Relaxed structures: P63/mmc Ti2AlN(0001) on C2/m In2Si2O7(010)

12 cells of Ti2AlN(0001) on 3 of In2Si2O7(010), with [1-210] along [10-1]; the film is strained by +3.6% and −4.1% in the plane and +0.3% along its normal. The learned potential PET-MAD placed the film on the substrate, for up to three pairs of terminations. DFT then relaxed up to 6 Å on each side of the interface, with the rest of the substrate held and the rest of the film rigid, and the same atoms of each slab alone.

The interface (24 Al, 30 In, 24 N, 105 O, 30 Si and 48 Ti atoms), relaxed in r2SCAN+rVV10:
261
Lattice="-6.1727 6.4791 0 -7.9397 -6.4791 0 0 0 48" pbc="T T F"
O -7.228 -4.676 7.324
O -10.123 -1.8 7.321
O -5.419 -1.8 7.321
O -8.697 1.803 7.324
O -3.993 1.803 7.324
O -6.887 4.679 7.321
In -8.677 -3.238 7.433
In -3.972 -3.238 7.433
In -5.441 3.241 7.433
O -11.761 0.001 8.425
O -7.056 0.001 8.425
O -2.352 0.001 8.425
Si -6.383 -5.077 8.672
Si -10.966 -1.401 8.672
Si -6.262 -1.401 8.672
Si -7.852 1.402 8.672
Si -3.148 1.402 8.672
Si -7.731 5.078 8.672
O -9.856 -4.04 8.948
O -5.152 -4.04 8.948
O -7.495 -2.437 8.948
O -6.62 2.44 8.948
O -8.964 4.042 8.948
O -4.26 4.042 8.948
O -7.307 -5.057 10.027
O -10.043 -1.422 10.028
O -5.339 -1.422 10.028
O -8.776 1.422 10.027
O -4.072 1.422 10.027
O -6.808 5.057 10.028
In -8.676 -3.239 10.523
In -3.972 -3.239 10.523
In -5.44 3.241 10.523
In -9.409 0.001 11.439
In -4.705 0.001 11.439
In -0.001 0.001 11.439
O -9.344 -4.766 11.793
O -8.007 -1.713 11.794
O -3.302 -1.714 11.794
O -10.812 1.713 11.793
O -6.108 1.713 11.793
O -4.771 4.766 11.794
O -6.322 -3.24 13.122
Si -11.771 -1.811 13.122
Si -7.067 -1.811 13.122
Si -2.363 -1.811 13.122
O -10.577 -0.712 13.122
O -5.873 -0.712 13.122
O -1.169 -0.712 13.122
O -12.944 0.712 13.122
O -8.24 0.712 13.122
O -3.536 0.712 13.122
Si -11.749 1.811 13.122
Si -7.045 1.811 13.122
Si -2.341 1.811 13.122
O -7.79 3.24 13.122
O -3.086 3.24 13.122
O -9.359 -4.764 14.468
O -7.989 -1.715 14.468
O -3.285 -1.715 14.468
O -10.827 1.716 14.468
O -6.123 1.716 14.468
O -4.754 4.764 14.468
In -9.408 0 14.782
In -4.704 0 14.782
In 0 0 14.782
In -8.674 -3.24 15.772
In -3.97 -3.24 15.772
In -5.438 3.24 15.772
O -7.255 -4.955 16.086
O -10.093 -1.524 16.086
O -5.389 -1.524 16.086
O -8.724 1.524 16.086
O -4.019 1.524 16.086
O -6.857 4.955 16.086
Si -6.333 -5.051 17.432
O -9.842 -3.951 17.432
O -5.138 -3.951 17.432
O -7.506 -2.528 17.432
Si -11.015 -1.428 17.432
Si -6.311 -1.429 17.432
O -11.76 0 17.432
O -7.056 0 17.432
O -2.352 0 17.432
Si -7.801 1.429 17.432
Si -3.097 1.429 17.432
O -6.607 2.528 17.432
O -8.974 3.951 17.432
O -4.27 3.951 17.432
Si -7.78 5.051 17.432
O -7.255 -4.955 18.778
O -10.093 -1.524 18.778
O -5.389 -1.524 18.778
O -8.724 1.524 18.778
O -4.019 1.524 18.778
O -6.857 4.955 18.778
In -8.674 -3.24 19.092
In -3.97 -3.24 19.092
In -5.438 3.24 19.092
In -9.408 0 20.082
In -4.704 0 20.082
In 0 0 20.082
O -9.359 -4.764 20.396
O -7.989 -1.715 20.396
O -3.285 -1.715 20.396
O -10.827 1.716 20.396
O -6.123 1.716 20.396
O -4.754 4.764 20.396
O -6.322 -3.24 21.742
Si -11.771 -1.811 21.742
Si -7.067 -1.811 21.742
Si -2.363 -1.811 21.742
O -10.577 -0.712 21.742
O -5.873 -0.712 21.742
O -1.169 -0.712 21.742
O -12.944 0.712 21.742
O -8.24 0.712 21.742
O -3.536 0.712 21.742
Si -11.749 1.811 21.742
Si -7.045 1.811 21.742
Si -2.341 1.811 21.742
O -7.79 3.24 21.742
O -3.086 3.24 21.742
O -8.046 -1.745 23.04
O -6.067 1.741 23.047
O -9.369 -4.799 23.086
O -3.248 -1.674 23.083
O -10.853 1.677 23.072
O -4.756 4.767 23.083
In -9.414 -0.026 23.439
In -4.698 0.029 23.435
In -6.168 6.467 23.476
In -8.748 -3.259 24.324
In -10.143 3.236 24.261
In -5.423 3.237 24.354
O -5.3 -1.584 24.63
O -8.918 1.558 24.744
O -9.881 -1.499 24.948
O -7.513 -5.036 25.033
O -6.628 4.987 24.989
O -4.293 1.423 25.08
O -7.081 0.025 25.212
O -11.704 -0.002 25.537
O -2.294 0.028 25.624
O -7.512 -2.502 25.835
Si -6.416 -1.322 25.782
O -5.214 -3.929 25.866
Si -7.795 1.311 25.893
O -6.722 2.528 25.891
O -8.979 4.007 25.89
O -9.991 -3.94 25.963
O -4.21 3.984 25.954
Si -11.018 -1.337 26.114
Si -12.412 1.327 26.065
Si -7.83 5.117 26.096
Si -3.079 1.303 26.179
O -5.773 -1.091 27.242
In -8.553 -3.441 27.401
In -4.2 -2.914 27.397
O -8.338 0.924 27.364
In -5.481 3.251 27.426
O -10.637 -1.121 27.734
O -12.675 1.148 27.708
O -7.481 5.245 27.742
O -3.374 1.06 27.828
Ti -5.935 -1.195 29.211
Ti -13.97 -0.033 29.244
Ti -11.046 0.51 29.218
Ti -7.964 1.129 29.227
Ti -2.858 -0.617 29.284
Ti -6.822 -3.859 29.423
Ti -11.883 -2.136 29.436
Ti -9.036 -1.652 29.391
Ti -4.916 1.561 29.441
Ti -9.948 -4.362 29.463
Ti -7.071 3.817 29.466
Ti -10.045 3.222 29.786
N -7.602 -0.577 30.403
N -8.566 -3.277 30.549
N -4.586 -0.093 30.475
N -1.549 0.47 30.486
N -12.664 1.011 30.535
N -6.63 2.128 30.547
N -5.672 4.839 30.542
N -5.61 -2.729 30.639
N -10.616 -1.084 30.559
N -9.635 1.519 30.574
N -3.653 2.657 30.564
N -8.671 4.317 30.654
Ti -6.283 0.462 31.638
Ti -8.183 -4.925 31.7
Ti -10.243 -2.762 31.738
Ti -7.253 -2.191 31.698
Ti -12.293 -0.586 31.708
Ti -9.249 -0.064 31.691
Ti -3.245 1.001 31.703
Ti -5.313 3.189 31.717
Ti -7.344 5.376 31.731
Ti -4.222 -1.625 31.758
Ti -11.373 2.061 31.757
Ti -8.274 2.628 31.752
Al -9.829 -4.417 33.958
Al -6.816 -3.877 33.958
Al -11.887 -2.257 33.958
Al -8.873 -1.717 33.958
Al -5.859 -1.178 33.958
Al -2.846 -0.638 33.958
Al -13.945 -0.098 33.958
Al -10.931 0.442 33.958
Al -7.917 0.982 33.958
Al -4.903 1.522 33.958
Al -9.975 3.142 33.958
Al -6.961 3.682 33.958
Ti -8.16 -4.936 36.167
Ti -10.218 -2.776 36.167
Ti -7.204 -2.236 36.167
Ti -4.19 -1.696 36.167
Ti -12.275 -0.616 36.167
Ti -9.262 -0.076 36.167
Ti -6.248 0.464 36.167
Ti -3.234 1.004 36.167
Ti -11.319 2.083 36.167
Ti -8.306 2.623 36.167
Ti -5.292 3.163 36.167
Ti -7.349 5.323 36.167
N -8.533 -3.308 37.333
N -5.519 -2.768 37.333
N -10.591 -1.148 37.333
N -7.577 -0.608 37.333
N -4.563 -0.069 37.333
N -1.549 0.471 37.333
N -12.648 1.011 37.333
N -9.634 1.551 37.333
N -6.621 2.091 37.333
N -3.607 2.631 37.333
N -8.678 4.251 37.333
N -5.665 4.791 37.333
Ti -9.862 -4.38 38.501
Ti -6.848 -3.841 38.501
Ti -11.92 -2.221 38.501
Ti -8.906 -1.681 38.501
Ti -5.892 -1.141 38.501
Ti -2.879 -0.601 38.501
Ti -13.977 -0.061 38.501
Ti -10.964 0.479 38.501
Ti -7.95 1.019 38.501
Ti -4.936 1.559 38.501
Ti -10.008 3.179 38.501
Ti -6.994 3.718 38.501
Al -8.206 -4.893 40.736
Al -10.263 -2.733 40.736
Al -7.249 -2.193 40.736
Al -4.236 -1.653 40.736
Al -12.321 -0.573 40.736
Al -9.307 -0.033 40.736
Al -6.293 0.507 40.736
Al -3.28 1.046 40.736
Al -11.365 2.126 40.736
Al -8.351 2.666 40.736
Al -5.337 3.206 40.736
Al -7.395 5.366 40.736

The strained slab of P63/mmc Ti2AlN(0001) alone (24 Al, 24 N and 48 Ti atoms), relaxed in r2SCAN+rVV10:
96
Lattice="-6.1727 6.4791 0 -7.9397 -6.4791 0 0 0 25.6" pbc="T T F"
Ti -9.902 -4.4 7.137
Ti -6.888 -3.86 7.137
Ti -11.96 -2.24 7.137
Ti -8.946 -1.7 7.137
Ti -5.932 -1.16 7.137
Ti -2.919 -0.621 7.137
Ti -14.017 -0.081 7.137
Ti -11.004 0.459 7.137
Ti -7.99 0.999 7.137
Ti -4.976 1.539 7.137
Ti -10.047 3.159 7.137
Ti -7.034 3.699 7.137
N -8.581 -3.329 8.273
N -5.567 -2.789 8.273
N -10.638 -1.169 8.273
N -7.625 -0.629 8.273
N -4.611 -0.089 8.273
N -1.597 0.451 8.273
N -12.696 0.991 8.273
N -9.682 1.531 8.273
N -6.668 2.071 8.273
N -3.655 2.611 8.273
N -8.726 4.23 8.273
N -5.712 4.77 8.273
Ti -8.216 -4.954 9.439
Ti -10.273 -2.794 9.439
Ti -7.26 -2.254 9.439
Ti -4.246 -1.714 9.439
Ti -12.331 -0.635 9.439
Ti -9.317 -0.095 9.439
Ti -6.303 0.445 9.439
Ti -3.29 0.985 9.439
Ti -11.375 2.065 9.439
Ti -8.361 2.605 9.439
Ti -5.347 3.145 9.439
Ti -7.405 5.305 9.439
Al -9.868 -4.449 11.679
Al -6.855 -3.909 11.679
Al -11.926 -2.289 11.679
Al -8.912 -1.749 11.679
Al -5.899 -1.209 11.679
Al -2.885 -0.669 11.679
Al -13.983 -0.129 11.679
Al -10.97 0.411 11.679
Al -7.956 0.951 11.679
Al -4.942 1.491 11.679
Al -10.014 3.11 11.679
Al -7 3.65 11.679
Ti -8.199 -4.967 13.888
Ti -10.257 -2.808 13.888
Ti -7.243 -2.268 13.888
Ti -4.229 -1.728 13.888
Ti -12.314 -0.648 13.888
Ti -9.301 -0.108 13.888
Ti -6.287 0.432 13.888
Ti -3.273 0.972 13.888
Ti -11.358 2.052 13.888
Ti -8.345 2.592 13.888
Ti -5.331 3.132 13.888
Ti -7.388 5.291 13.888
N -8.572 -3.34 15.054
N -5.558 -2.8 15.054
N -10.63 -1.18 15.054
N -7.616 -0.64 15.054
N -4.602 -0.1 15.054
N -1.588 0.44 15.054
N -12.687 0.98 15.054
N -9.673 1.52 15.054
N -6.66 2.06 15.054
N -3.646 2.6 15.054
N -8.717 4.219 15.054
N -5.704 4.759 15.054
Ti -9.901 -4.412 16.223
Ti -6.888 -3.872 16.223
Ti -11.959 -2.252 16.223
Ti -8.945 -1.712 16.223
Ti -5.931 -1.172 16.223
Ti -2.918 -0.632 16.223
Ti -14.016 -0.093 16.223
Ti -11.003 0.447 16.223
Ti -7.989 0.987 16.223
Ti -4.975 1.527 16.223
Ti -10.046 3.147 16.223
Ti -7.033 3.687 16.223
Al -8.245 -4.924 18.457
Al -10.302 -2.765 18.457
Al -7.288 -2.225 18.457
Al -4.275 -1.685 18.457
Al -12.36 -0.605 18.457
Al -9.346 -0.065 18.457
Al -6.332 0.475 18.457
Al -3.318 1.015 18.457
Al -11.403 2.095 18.457
Al -8.39 2.635 18.457
Al -5.376 3.175 18.457
Al -7.434 5.334 18.457

The interface (24 Al, 30 In, 24 N, 105 O, 30 Si and 48 Ti atoms), relaxed in r2SCAN+rVV10:
261
Lattice="-6.1727 6.4791 0 -7.9397 -6.4791 0 0 0 48" pbc="T T F"
O -7.228 -4.676 7.278
O -10.123 -1.8 7.275
O -5.419 -1.8 7.275
O -8.697 1.803 7.278
O -3.993 1.803 7.278
O -6.887 4.679 7.275
In -8.677 -3.238 7.387
In -3.972 -3.238 7.387
In -5.441 3.241 7.387
O -11.761 0.001 8.379
O -7.056 0.001 8.379
O -2.352 0.001 8.379
Si -6.383 -5.077 8.626
Si -10.966 -1.401 8.626
Si -6.262 -1.401 8.626
Si -7.852 1.402 8.626
Si -3.148 1.402 8.626
Si -7.731 5.078 8.626
O -9.856 -4.04 8.902
O -5.152 -4.04 8.902
O -7.495 -2.437 8.902
O -6.62 2.44 8.902
O -8.964 4.042 8.902
O -4.26 4.042 8.902
O -7.307 -5.057 9.981
O -10.043 -1.422 9.982
O -5.339 -1.422 9.982
O -8.776 1.422 9.981
O -4.072 1.422 9.981
O -6.808 5.057 9.982
In -8.676 -3.239 10.477
In -3.972 -3.239 10.477
In -5.44 3.241 10.477
In -9.409 0.001 11.393
In -4.705 0.001 11.393
In -0.001 0.001 11.393
O -9.344 -4.766 11.746
O -8.007 -1.713 11.748
O -3.302 -1.714 11.748
O -10.812 1.713 11.746
O -6.108 1.713 11.746
O -4.771 4.766 11.748
O -6.322 -3.24 13.076
Si -11.771 -1.811 13.076
Si -7.067 -1.811 13.076
Si -2.363 -1.811 13.076
O -10.577 -0.712 13.076
O -5.873 -0.712 13.076
O -1.169 -0.712 13.076
O -12.944 0.712 13.076
O -8.24 0.712 13.076
O -3.536 0.712 13.076
Si -11.749 1.811 13.076
Si -7.045 1.811 13.076
Si -2.341 1.811 13.076
O -7.79 3.24 13.076
O -3.086 3.24 13.076
O -9.359 -4.764 14.422
O -7.989 -1.715 14.422
O -3.285 -1.715 14.422
O -10.827 1.716 14.422
O -6.123 1.716 14.422
O -4.754 4.764 14.422
In -9.408 0 14.736
In -4.704 0 14.736
In 0 0 14.736
In -8.674 -3.24 15.726
In -3.97 -3.24 15.726
In -5.438 3.24 15.726
O -7.255 -4.955 16.04
O -10.093 -1.524 16.04
O -5.389 -1.524 16.04
O -8.724 1.524 16.04
O -4.019 1.524 16.04
O -6.857 4.955 16.04
Si -6.333 -5.051 17.386
O -9.842 -3.951 17.386
O -5.138 -3.951 17.386
O -7.506 -2.528 17.386
Si -11.015 -1.428 17.386
Si -6.311 -1.429 17.386
O -11.76 0 17.386
O -7.056 0 17.386
O -2.352 0 17.386
Si -7.801 1.429 17.386
Si -3.097 1.429 17.386
O -6.607 2.528 17.386
O -8.974 3.951 17.386
O -4.27 3.951 17.386
Si -7.78 5.051 17.386
O -7.255 -4.955 18.732
O -10.093 -1.524 18.732
O -5.389 -1.524 18.732
O -8.724 1.524 18.732
O -4.019 1.524 18.732
O -6.857 4.955 18.732
In -8.674 -3.24 19.046
In -3.97 -3.24 19.046
In -5.438 3.24 19.046
In -9.408 0 20.036
In -4.704 0 20.036
In 0 0 20.036
O -9.359 -4.764 20.35
O -7.989 -1.715 20.35
O -3.285 -1.715 20.35
O -10.827 1.716 20.35
O -6.123 1.716 20.35
O -4.754 4.764 20.35
O -6.322 -3.24 21.696
Si -11.771 -1.811 21.696
Si -7.067 -1.811 21.696
Si -2.363 -1.811 21.696
O -10.577 -0.712 21.696
O -5.873 -0.712 21.696
O -1.169 -0.712 21.696
O -12.944 0.712 21.696
O -8.24 0.712 21.696
O -3.536 0.712 21.696
Si -11.749 1.811 21.696
Si -7.045 1.811 21.696
Si -2.341 1.811 21.696
O -7.79 3.24 21.696
O -3.086 3.24 21.696
O -9.369 -4.769 23.03
O -7.983 -1.704 23.032
O -3.31 -1.714 23.028
O -10.844 1.715 23.038
O -6.099 1.702 23.025
O -4.728 4.772 23.039
In -9.383 0.049 23.384
In -4.707 -0.014 23.377
In -6.202 6.442 23.395
In -8.686 -3.227 24.287
In -4.117 -3.2 24.312
In -5.274 3.187 24.286
O -7.369 -4.962 24.693
O -10.032 -1.467 24.681
O -6.66 4.791 24.713
O -5.34 -1.461 24.831
O -4.072 1.413 24.83
O -8.943 1.641 24.783
O -7.32 0.002 25.477
O -2.036 -0.033 25.481
O -9.85 -3.982 25.911
O -11.863 -0.004 25.886
Si -7.8 1.465 25.936
O -6.536 2.464 25.854
O -9.036 3.993 25.894
Si -7.744 4.965 25.922
O -5.306 -3.971 25.99
O -7.528 -2.502 25.964
Si -10.946 -1.303 26.017
Si -6.471 -1.26 26.007
Si -2.916 1.219 25.983
O -4.106 3.965 25.978
Si -6.486 -5.104 26.053
O -9.982 -1.168 27.342
O -7.42 -5.148 27.41
In -5.387 3.28 27.436
O -7.106 4.818 27.44
In -8.762 -3.186 27.514
O -5.971 -0.928 27.506
O -3.397 0.892 27.487
O -8.352 1.59 27.492
In -10.134 3.051 27.466
Al -7.852 -5.577 29.226
Al -9.7 -0.764 29.167
Al -6.117 -0.441 29.235
Al -3.197 0.497 29.231
Al -7.329 4.806 29.303
Al -8.136 1.73 29.36
Al -12.328 -1.303 29.638
Al -11.266 1.48 29.588
Al -10.139 -3.492 29.721
Al -7.156 -2.937 29.703
Al -3.967 -2.246 29.662
Al -5.244 2.378 29.711
Ti -1.537 -0.106 31.529
Ti -7.616 -1.198 31.589
Ti -4.553 -0.647 31.615
Ti -9.627 0.942 31.637
Ti -8.613 3.613 31.645
Ti -5.473 -3.366 31.723
Ti -10.589 -1.752 31.688
Ti -12.638 0.417 31.709
Ti -6.628 1.434 31.658
Ti -3.592 2.001 31.698
Ti -5.673 4.173 31.712
Ti -8.497 -3.943 31.781
N -5.88 -1.73 32.833
N -2.851 -1.208 32.797
N -7.949 0.402 32.839
N -9.969 2.567 32.85
N -6.979 3.084 32.844
N -6.042 5.818 32.835
N -6.81 -4.444 32.883
N -8.885 -2.29 32.855
N -10.954 -0.124 32.862
N -4.93 0.939 32.856
N -1.912 1.469 32.858
N -3.969 3.643 32.867
Ti -8.168 -5.534 34.033
Ti -10.221 -3.363 34.04
Ti -7.197 -2.809 34.026
Ti -4.176 -2.272 34.007
Ti -12.278 -1.204 34.027
Ti -9.264 -0.662 34.014
Ti -6.255 -0.131 34
Ti -3.227 0.402 33.997
Ti -11.309 1.499 34.036
Ti -8.308 2.03 34.011
Ti -5.298 2.565 34.025
Ti -7.359 4.745 33.991
Al -8.578 -3.856 36.24
Al -5.564 -3.316 36.24
Al -10.635 -1.697 36.24
Al -7.621 -1.157 36.24
Al -4.608 -0.617 36.24
Al -1.594 -0.077 36.24
Al -12.693 0.463 36.24
Al -9.679 1.003 36.24
Al -6.665 1.543 36.24
Al -3.652 2.083 36.24
Al -8.723 3.703 36.24
Al -5.709 4.243 36.24
Ti -8.19 -5.501 38.463
Ti -10.248 -3.341 38.463
Ti -7.234 -2.801 38.463
Ti -4.221 -2.261 38.463
Ti -12.306 -1.181 38.463
Ti -9.292 -0.641 38.463
Ti -6.278 -0.101 38.463
Ti -3.264 0.439 38.463
Ti -11.349 1.518 38.463
Ti -8.336 2.058 38.463
Ti -5.322 2.598 38.463
Ti -7.38 4.758 38.463
N -6.859 -4.427 39.623
N -8.917 -2.268 39.623
N -5.903 -1.728 39.623
N -2.889 -1.188 39.623
N -10.974 -0.108 39.623
N -7.961 0.432 39.623
N -4.947 0.972 39.623
N -1.933 1.512 39.623
N -10.018 2.592 39.623
N -7.005 3.132 39.623
N -3.991 3.672 39.623
N -6.048 5.831 39.623
Ti -8.551 -3.894 40.781
Ti -5.537 -3.354 40.781
Ti -10.608 -1.734 40.781
Ti -7.594 -1.194 40.781
Ti -4.581 -0.654 40.781
Ti -1.567 -0.115 40.781
Ti -12.666 0.425 40.781
Ti -9.652 0.965 40.781
Ti -6.638 1.505 40.781
Ti -3.624 2.045 40.781
Ti -8.696 3.665 40.781
Ti -5.682 4.205 40.781

The strained slab of P63/mmc Ti2AlN(0001) alone (24 Al, 24 N and 48 Ti atoms), relaxed in r2SCAN+rVV10:
96
Lattice="-6.1727 6.4791 0 -7.9397 -6.4791 0 0 0 25.6" pbc="T T F"
Al -8.111 -5.599 7.12
Al -10.169 -3.439 7.12
Al -7.155 -2.899 7.12
Al -4.142 -2.359 7.12
Al -12.227 -1.279 7.12
Al -9.213 -0.739 7.12
Al -6.199 -0.199 7.12
Al -3.186 0.341 7.12
Al -11.271 1.42 7.12
Al -8.257 1.96 7.12
Al -5.243 2.5 7.12
Al -7.301 4.66 7.12
Ti -8.505 -3.947 9.35
Ti -5.491 -3.408 9.35
Ti -10.562 -1.788 9.35
Ti -7.549 -1.248 9.35
Ti -4.535 -0.708 9.35
Ti -1.521 -0.168 9.35
Ti -12.62 0.372 9.35
Ti -9.606 0.912 9.35
Ti -6.592 1.452 9.35
Ti -3.579 1.992 9.35
Ti -8.65 3.611 9.35
Ti -5.636 4.151 9.35
N -6.823 -4.479 10.532
N -8.881 -2.32 10.532
N -5.867 -1.78 10.532
N -2.853 -1.24 10.532
N -10.938 -0.16 10.532
N -7.925 0.38 10.532
N -4.911 0.92 10.532
N -1.897 1.46 10.532
N -9.982 2.54 10.532
N -6.969 3.08 10.532
N -3.955 3.62 10.532
N -6.012 5.779 10.532
Ti -8.155 -5.553 11.698
Ti -10.213 -3.393 11.698
Ti -7.199 -2.853 11.698
Ti -4.185 -2.313 11.698
Ti -12.27 -1.233 11.698
Ti -9.257 -0.693 11.698
Ti -6.243 -0.153 11.698
Ti -3.229 0.386 11.698
Ti -11.314 1.466 11.698
Ti -8.3 2.006 11.698
Ti -5.287 2.546 11.698
Ti -7.344 4.706 11.698
Al -8.562 -3.892 13.919
Al -5.548 -3.352 13.919
Al -10.62 -1.732 13.919
Al -7.606 -1.192 13.919
Al -4.592 -0.653 13.919
Al -1.578 -0.113 13.919
Al -12.677 0.427 13.919
Al -9.663 0.967 13.919
Al -6.65 1.507 13.919
Al -3.636 2.047 13.919
Al -8.707 3.667 13.919
Al -5.694 4.207 13.919
Ti -8.175 -5.537 16.141
Ti -10.232 -3.377 16.141
Ti -7.219 -2.837 16.141
Ti -4.205 -2.297 16.141
Ti -12.29 -1.217 16.141
Ti -9.276 -0.677 16.141
Ti -6.263 -0.137 16.141
Ti -3.249 0.403 16.141
Ti -11.334 1.483 16.141
Ti -8.32 2.023 16.141
Ti -5.306 2.562 16.141
Ti -7.364 4.722 16.141
N -6.844 -4.463 17.302
N -8.901 -2.303 17.302
N -5.888 -1.763 17.302
N -2.874 -1.224 17.302
N -10.959 -0.144 17.302
N -7.945 0.396 17.302
N -4.931 0.936 17.302
N -1.918 1.476 17.302
N -10.003 2.556 17.302
N -6.989 3.096 17.302
N -3.975 3.636 17.302
N -6.033 5.796 17.302
Ti -8.535 -3.93 18.459
Ti -5.521 -3.39 18.459
Ti -10.592 -1.77 18.459
Ti -7.579 -1.23 18.459
Ti -4.565 -0.69 18.459
Ti -1.551 -0.15 18.459
Ti -12.65 0.39 18.459
Ti -9.636 0.93 18.459
Ti -6.623 1.469 18.459
Ti -3.609 2.009 18.459
Ti -8.68 3.629 18.459
Ti -5.667 4.169 18.459
